Relaxed surfaces of Al3F5H4 (C2/c)

Miller indices refer to the conventional cell with roughly a = 8.3 Å, b = 4.6 Å, c = 12.2 Å, beta = 87.6°. A slab's termination, or an adsorbate's site, needn't be the most stable one. Unless it was free, the lattice is the bulk crystal's, which may come from another functional.

A (100) slab (18 Al, 30 F and 24 H atoms), relaxed in r2SCAN with the first 24 atoms held:
72
Lattice="4.6912 0 0 0 12.1835 0 0 0 25.721" pbc="T T F"
H 0.942 1.158 11.13
H 3.75 7.25 11.13
Al 2.346 0.205 11.422
F 4.231 3.251 11.422
Al 2.346 6.297 11.422
F 0.46 9.342 11.422
H 0.942 5.343 11.713
H 3.75 11.435 11.713
H 3.299 5.303 12.423
H 1.393 11.395 12.423
Al 4.687 4.385 12.757
Al 0.004 10.477 12.757
F 2.736 1.228 12.867
F 1.955 7.319 12.867
F 1.425 3.352 13.091
F 3.266 9.443 13.091
F 3.77 3.355 13.923
F 0.921 9.446 13.923
F 0.39 5.479 14.147
F 4.301 11.57 14.147
Al 2.341 2.321 14.257
Al 2.35 8.413 14.257
H 0.953 1.403 14.591
H 3.738 7.495 14.591
H 4.159 0.423 6.135
H 0.533 6.515 6.135
F 1.679 3.382 7.252
F 3.012 9.474 7.252
H 3.298 5.135 7.5
Al 4.673 5.996 7.498
H 1.393 11.227 7.5
Al 0.018 12.088 7.498
H 1.018 5.325 8.543
H 3.674 11.417 8.543
Al 2.315 4.152 8.602
Al 2.376 10.244 8.602
F 0.501 1.143 8.656
F 4.19 7.235 8.656
F 3.751 3.13 8.916
F 0.94 9.222 8.916
F 1.428 3.199 9.841
F 3.263 9.291 9.841
F 2.813 5.27 9.982
F 1.879 11.361 9.982
Al 0.01 2.145 10.09
Al 4.681 8.237 10.09
H 3.33 1.17 10.397
H 1.362 7.262 10.397
H 3.301 1.346 15.293
H 1.39 7.437 15.293
Al 0.019 0.371 15.574
Al 4.673 6.463 15.574
F 1.926 3.435 15.655
F 2.766 9.527 15.655
H 3.249 5.551 15.8
H 1.442 11.643 15.8
H 0.848 5.416 16.548
H 3.843 11.508 16.548
F 0.339 1.401 17.049
Al 2.323 4.711 16.969
F 4.353 7.493 17.049
Al 2.368 10.802 16.969
F 3.763 3.629 17.343
F 0.929 9.721 17.343
F 1.473 3.54 18.187
F 2.614 5.834 18.198
F 3.218 9.631 18.187
F 2.077 11.926 18.198
Al 0.06 2.571 18.282
Al 4.631 8.663 18.282
H 4.257 2.113 19.673
H 0.434 8.205 19.673

A (010) slab (30 Al, 50 F and 40 H atoms), relaxed in r2SCAN:
120
Lattice="8.3506 0 0 -0.5977 12.1688 0 0 0 25.2084" pbc="T T F"
F 5.771 8.129 6.469
F 1.683 10.124 6.469
H 4.811 1.758 6.585
H 3.24 4.326 6.585
H 0.692 0.425 6.684
H 7.36 5.66 6.684
F 3.727 9.127 7.56
F 6.838 0.899 7.812
F 1.213 5.185 7.812
Al 5.39 1.968 8.019
Al 2.662 4.116 8.019
Al 5.12 8.047 7.979
Al 2.334 10.206 7.979
Al 0.082 0.036 8.068
Al 7.97 6.049 8.068
F 4.026 3.042 8.623
F 6.532 7.076 8.622
F 0.922 11.177 8.622
F 1.547 2.883 8.715
F 6.505 3.201 8.715
H 4.095 6.976 8.763
H 0.587 7.219 8.792
H 6.867 11.035 8.792
H 3.359 11.278 8.763
F 2.006 9.045 9.267
F 5.448 9.208 9.267
H 5.085 1.05 9.385
H 2.967 5.034 9.385
H 0.245 0.946 9.46
H 7.807 5.138 9.46
F -0.448 9.127 9.866
F 2.69 0.947 9.957
F 5.362 5.138 9.957
Al 1.255 1.981 10.265
Al 6.796 4.104 10.265
Al 3.874 6.087 10.284
Al 0.91 8.028 10.252
Al 6.544 10.226 10.252
Al 3.58 12.167 10.284
F -0.149 3.042 10.647
F 2.359 7.008 10.624
F 5.096 11.245 10.624
F 5.723 2.959 11.142
F 2.329 3.125 11.142
H -0.066 7.009 11.176
H 4.805 7.191 11.157
H 2.649 11.063 11.157
H 7.521 11.245 11.176
H 4.421 0.924 11.724
H 0.938 1.094 11.699
H 7.114 4.99 11.699
H 3.631 5.16 11.724
F 1.257 9.076 11.679
F 6.197 9.177 11.679
F 3.727 9.127 12.185
F 6.849 0.946 12.257
F 1.203 5.138 12.257
Al 0 0 12.604
Al 5.415 1.973 12.615
Al 2.637 4.111 12.615
Al -0.299 6.084 12.604
Al 5.116 8.057 12.593
Al 2.338 10.196 12.593
F 4.026 3.042 13.023
F 6.55 7.03 12.952
F 0.904 11.223 12.952
F 1.556 2.992 13.529
F 6.496 3.092 13.529
H 4.122 7.008 13.485
H 0.639 7.179 13.51
H 6.815 11.075 13.51
H 3.332 11.245 13.485
H 0.232 0.924 14.032
H 7.819 5.16 14.032
H 5.104 1.106 14.051
H 2.948 4.978 14.051
F 5.424 9.044 14.066
F 2.03 9.21 14.066
F 2.657 0.924 14.584
F 5.394 5.16 14.584
F -0.448 9.127 14.562
Al 4.173 0.002 14.924
Al 3.879 6.082 14.924
Al 0.957 8.065 14.944
Al 6.498 10.188 14.944
Al 1.209 1.943 14.957
Al 6.843 4.141 14.957
F -0.149 3.042 15.342
F 2.391 7.031 15.251
F 5.063 11.222 15.251
H -0.054 7.03 15.749
H 7.508 11.223 15.749
H 4.786 7.135 15.824
H 2.668 11.119 15.824
F 2.305 2.96 15.941
F 5.747 3.124 15.941
H 4.393 0.891 16.445
H 0.886 1.134 16.416
H 7.166 4.95 16.416
H 3.658 5.193 16.445
F 1.248 8.968 16.494
F 6.206 9.285 16.494
F 6.831 0.991 16.587
F 1.221 5.093 16.587
F 3.727 9.127 16.585
Al -0.217 6.12 17.141
Al 7.671 12.133 17.141
Al 5.419 1.963 17.23
Al 2.633 4.122 17.23
Al 5.091 8.053 17.189
Al 2.363 10.2 17.189
F 6.54 6.984 17.396
F 0.915 11.27 17.396
F 4.026 3.042 17.648
H 0.393 6.509 18.524
H 7.061 11.744 18.524
H 4.513 7.842 18.624
H 2.942 10.411 18.624
F 6.07 2.044 18.739
F 1.982 4.04 18.739

A (10-2) slab (30 Al, 50 F and 40 H atoms), relaxed in r2SCAN:
120
Lattice="4.6912 0 0 0 21.1502 0 0 0 25.5353" pbc="T T F"
H 1.906 3.706 6.471
H 2.569 7.328 6.468
H 2.785 14.281 6.471
H 2.122 17.903 6.468
F 3.36 0.335 6.888
F 1.332 10.91 6.888
Al 2.337 3.636 7.966
Al 2.371 7.167 8.01
Al 2.354 14.211 7.966
Al 2.32 17.742 8.01
F 2.816 5.4 8.072
F 1.876 15.975 8.072
Al 2.401 0.18 8.232
F 1.843 1.883 8.185
Al 2.29 10.755 8.232
F 2.848 12.458 8.185
F 2.128 8.972 8.31
F 2.563 19.547 8.31
H 0.915 6.837 8.82
H 3.776 17.412 8.82
F 3.837 3.242 8.851
H 3.833 10.466 8.918
F 0.855 13.817 8.851
H 0.858 21.041 8.918
H 3.391 7.355 9.33
H 1.3 17.93 9.33
F 1.417 3.957 9.465
F 3.274 14.532 9.465
H 3.288 0.43 9.602
H 1.403 11.005 9.602
Al 0.009 7.049 10.287
F 0.37 8.827 10.311
Al 4.683 17.624 10.287
F 4.321 19.402 10.311
Al 0.027 0.016 10.407
Al 4.674 3.547 10.45
F 4.241 5.3 10.389
Al 4.664 10.591 10.407
Al 0.017 14.122 10.45
F 0.45 15.875 10.389
F 0.39 1.79 10.515
F 4.301 12.365 10.515
H 3.26 3.249 11.331
F 1.461 6.689 11.259
H 3.239 10.232 11.284
H 1.431 13.825 11.331
F 3.23 17.264 11.259
H 1.452 20.807 11.284
H 3.779 0.168 11.834
F 3.787 7.318 11.831
H 0.912 10.743 11.834
F 0.904 17.893 11.831
H 0.917 3.772 11.873
H 3.774 14.347 11.873
F 1.971 1.645 12.699
Al 2.333 10.454 12.714
F 2.72 12.22 12.699
Al 2.358 21.029 12.714
Al 2.346 3.415 12.768
F 2.72 5.185 12.837
Al 2.333 6.951 12.821
F 1.897 8.703 12.768
Al 2.346 13.99 12.768
F 1.971 15.761 12.837
Al 2.358 17.526 12.821
F 2.794 19.278 12.768
H 3.774 3.058 13.662
H 0.912 6.662 13.702
F 3.787 10.087 13.705
H 0.917 13.633 13.662
H 3.779 17.237 13.702
F 0.904 20.662 13.705
H 1.431 3.581 14.204
H 3.26 14.156 14.204
F 3.23 0.141 14.277
H 3.239 7.173 14.252
F 1.461 10.716 14.277
H 1.452 17.748 14.252
F 4.301 5.04 15.02
F 0.39 15.615 15.02
F 0.45 1.53 15.147
Al 0.017 3.283 15.086
Al 4.664 6.814 15.128
F 4.241 12.105 15.147
Al 4.674 13.858 15.086
Al 0.027 17.389 15.128
F 0.37 8.578 15.224
Al 0.009 10.356 15.248
F 4.321 19.154 15.224
Al 4.683 20.931 15.248
H 1.403 6.4 15.933
H 3.288 16.975 15.933
F 3.274 2.873 16.07
F 1.417 13.449 16.07
H 3.391 10.051 16.205
H 1.3 20.626 16.205
H 3.833 6.939 16.618
H 0.858 17.514 16.618
F 0.855 3.588 16.684
H 0.915 10.568 16.715
F 3.837 14.163 16.684
H 3.776 21.143 16.715
F 2.128 8.433 17.226
F 2.563 19.008 17.226
Al 2.29 6.65 17.303
Al 2.401 17.225 17.303
F 2.848 4.947 17.351
F 1.843 15.522 17.351
F 1.876 1.43 17.463
Al 2.371 10.238 17.525
F 2.816 12.005 17.463
Al 2.32 20.813 17.525
Al 2.354 3.194 17.569
Al 2.337 13.769 17.569
F 1.332 6.495 18.648
F 3.36 17.07 18.648
H 2.785 3.124 19.064
H 2.569 10.077 19.068
H 1.906 13.699 19.064
H 2.122 20.652 19.068

A (110) slab (18 Al, 30 F and 24 H atoms), relaxed in r2SCAN:
72
Lattice="4.789 0 0 -0.5211 12.1724 0 0 0 25.3845" pbc="T T F"
F 4.202 2.218 6.047
F 0.21 8.457 5.964
H 2.448 11.069 7.348
H 1.908 4.951 7.359
H 3.066 7.024 7.386
Al 4.376 7.914 7.368
F 1.493 0.939 7.508
Al 0.004 1.786 7.498
F 0.77 7.046 8.273
H 3.85 0.966 8.473
F 0.42 3.126 8.509
F 4.082 9.179 8.507
Al 2.181 5.869 8.607
Al 1.987 11.928 8.591
H 0.552 11.152 9.043
F 3.784 5.147 9.098
F 3.013 11.069 9.834
H 2.073 0.852 9.918
H 1.344 5.027 9.866
H 2.554 7.023 9.851
Al -0.272 10.105 10.033
Al 0.015 4.03 10.055
F 3.384 2.92 10.218
F 1.171 9.022 10.238
F 0.988 2.84 10.996
F 3.605 8.92 11.01
Al 2.442 1.801 11.287
Al 2.152 7.884 11.267
H 0.151 11.001 11.393
H 4.352 4.808 11.471
F 3.914 0.812 11.627
H 0.819 6.873 11.572
H 1.526 0.82 12.335
F 3.215 6.814 12.279
F 2.901 2.872 12.683
Al -0.067 5.889 12.692
F 1.755 8.907 12.701
Al -0.327 11.976 12.692
H 3.13 10.959 13.049
F 1.441 4.965 13.106
H 3.836 4.906 13.812
F 0.742 10.967 13.758
H 0.304 6.971 13.913
H 4.505 0.778 13.992
Al 2.504 3.895 14.117
Al 2.214 9.978 14.098
F 1.05 2.859 14.375
F 3.667 8.938 14.388
F 3.485 2.757 15.146
F 1.272 8.859 15.167
Al -0.148 7.749 15.33
Al 0.138 1.674 15.352
H 2.102 4.756 15.534
H 3.311 6.752 15.519
H 2.583 10.927 15.467
F 1.642 0.71 15.551
H 4.103 0.627 16.342
F 0.871 6.631 16.286
Al 2.475 5.91 16.777
Al 2.147 12.023 16.794
F 0.574 2.599 16.877
F 4.235 8.653 16.876
H 0.806 10.813 16.912
F 3.886 4.733 17.111
Al -0.138 9.993 17.887
F 3.162 10.84 17.876
H 2.207 0.71 18.037
Al 0.28 3.865 18.017
H 1.589 4.755 17.998
H 2.747 6.828 18.026
F 0.454 9.561 19.338
F 4.446 3.322 19.421

A (11-2) slab (24 Al, 40 F and 32 H atoms), relaxed in r2SCAN:
96
Lattice="4.789 0 0 -0.7148 14.8279 0 0 0 27.3926" pbc="T T F"
F 1.477 12.51 6.815
H 1.805 2.323 6.898
H 1.728 7.25 6.91
F 3.39 3.933 8.176
H 3.099 8.87 8.172
F 3.311 11.303 8.235
F 3.734 1.324 8.304
H 2.975 13.769 8.308
Al 2.281 2.463 8.389
Al 2.039 7.404 8.446
Al 1.872 12.435 8.43
F 3.575 6.374 8.49
Al 4.249 9.889 8.739
F 0.606 8.529 8.82
F 0.881 10.935 8.795
Al 0.002 0.022 8.901
F 0.92 3.614 8.929
Al -0.206 4.98 8.945
H 1.269 1.058 8.962
H 1.1 5.977 8.976
F 0.48 13.514 8.952
F 2.744 2.567 10.239
H 2.348 7.528 10.224
H 2.227 12.432 10.269
F 3.815 9.989 10.408
H 3.51 14.807 10.438
H 4.067 4.878 10.474
H 0.638 6.476 11.64
F 0.888 1.576 11.651
F 0.974 9.014 11.675
H 0.489 11.422 11.736
F 0.668 13.888 11.681
F 1.228 4.067 11.776
Al 1.976 7.522 11.895
Al 1.799 12.483 11.933
Al 4.732 0.095 12.043
Al 2.311 2.63 11.977
Al 4.535 5.075 12.099
Al -0.438 10.058 12.143
F 3.037 6.086 12.239
F 3.298 1.159 12.341
H 3.076 13.55 12.343
H 3.622 3.64 12.372
F 3.386 8.555 12.36
F 2.894 11.107 12.383
H 1.297 12.537 13.626
F 0.466 0.241 13.742
H 1.865 2.636 13.663
H 0.105 5.181 13.729
F 1.504 7.576 13.65
H -0.042 10.108 13.766
H 3.137 4.177 15.021
F 3.15 11.538 15.01
F 2.659 14.09 15.033
F 3.461 6.658 15.052
H 2.968 9.095 15.05
F 3.723 1.731 15.154
Al 1.693 12.587 15.249
Al 2.224 2.742 15.294
Al 2.028 7.722 15.349
Al 4.448 5.187 15.415
Al -0.005 0.294 15.498
Al 4.245 10.161 15.46
F 0.743 3.75 15.617
F 1.082 6.241 15.741
F 0.587 8.757 15.712
H 0.766 11.223 15.656
F 0.281 13.631 15.718
H 1.333 1.341 15.753
H 2.692 2.939 16.919
H 2.535 7.838 16.955
F 2.229 12.656 16.985
H 3.817 10.213 17.124
H 4.411 0.289 17.169
F 4.015 5.25 17.154
H 0.87 1.84 18.417
Al 2.176 2.837 18.448
H 0.701 6.759 18.43
F 0.776 9.131 18.44
F 1.05 4.203 18.464
Al 1.969 7.795 18.492
F 0.375 11.709 18.598
F 0.649 14.116 18.573
Al 1.796 12.756 18.654
Al 4.721 0.412 18.947
F 3.185 1.443 18.903
Al 4.478 5.354 19.004
Al 4.173 10.21 18.963
F 3.026 6.492 19.088
H 3.07 8.876 19.085
F 3.369 3.884 19.216
F 2.734 11.342 19.157
H 2.945 13.774 19.221
H 0.242 0.567 20.483
H 0.165 5.494 20.495
F -0.222 10.134 20.578

A (112) slab (18 Al, 30 F and 24 H atoms), relaxed in r2SCAN with the first 30 atoms held:
72
Lattice="4.789 0 0 -0.3273 14.5014 0 0 0 25.9032" pbc="T T F"
F 3.081 12.062 10.936
H 3.628 4.816 10.972
F 2.75 2.52 11.212
F 4.01 9.757 11.26
F 3.678 0.215 11.535
H 3.132 7.461 11.499
Al 2.297 4.153 11.803
Al -0.257 11.4 11.797
H 1.296 0.675 12.079
F 0.737 7.836 12.106
H 0.147 12.96 12.35
H 1.868 5.671 12.43
F 0.877 3.379 12.607
F 1.177 10.658 12.615
Al 0 0 12.952
Al 2.231 7.251 12.952
F 3.285 3.843 13.288
F 3.585 11.122 13.296
H 2.594 8.83 13.473
H 4.315 1.542 13.554
F 3.724 6.666 13.797
H 3.165 13.826 13.824
Al -0.07 3.102 14.106
Al 2.165 10.348 14.1
H 1.33 7.04 14.404
F 0.784 14.287 14.368
F 0.452 4.745 14.644
F 1.712 11.981 14.692
H 0.834 9.686 14.931
F 1.38 2.439 14.967
H 4.684 0.625 6.935
H 1.649 8.91 7.117
H 4.647 4.194 8.345
Al 4.654 0.128 8.403
F 0.862 13.303 8.382
Al 2.15 9.331 8.526
H 2.254 10.984 8.72
F 3.32 13.152 8.72
F 3.03 6.146 8.992
F 3.66 8.705 9.087
F 3.234 0.989 9.176
Al 4.38 5.211 9.514
F 0.816 1.108 9.6
Al 1.913 12.497 9.619
F 1.185 8.954 9.903
H 0.304 6.721 9.994
H 0.646 11.612 10.34
F 1.183 4.514 10.445
H 1.527 13.764 10.55
Al 2.251 0.879 10.678
Al 4.484 8.099 10.672
Al -0.023 6.402 15.231
Al 2.211 13.623 15.225
H 2.935 0.738 15.353
F 3.279 9.988 15.458
H 3.816 2.889 15.563
H 4.158 7.781 15.909
F 3.277 5.547 16
Al 2.549 2.004 16.284
F 3.646 13.393 16.303
Al 0.082 9.291 16.389
F 1.228 13.512 16.727
F 0.801 5.797 16.817
F 1.432 8.356 16.911
F 1.142 1.349 17.183
H 2.208 3.517 17.184
Al 2.311 5.171 17.377
F 3.6 1.198 17.521
Al -0.193 14.373 17.5
H -0.186 10.307 17.558
H 2.813 5.591 18.786
H -0.222 13.876 18.968
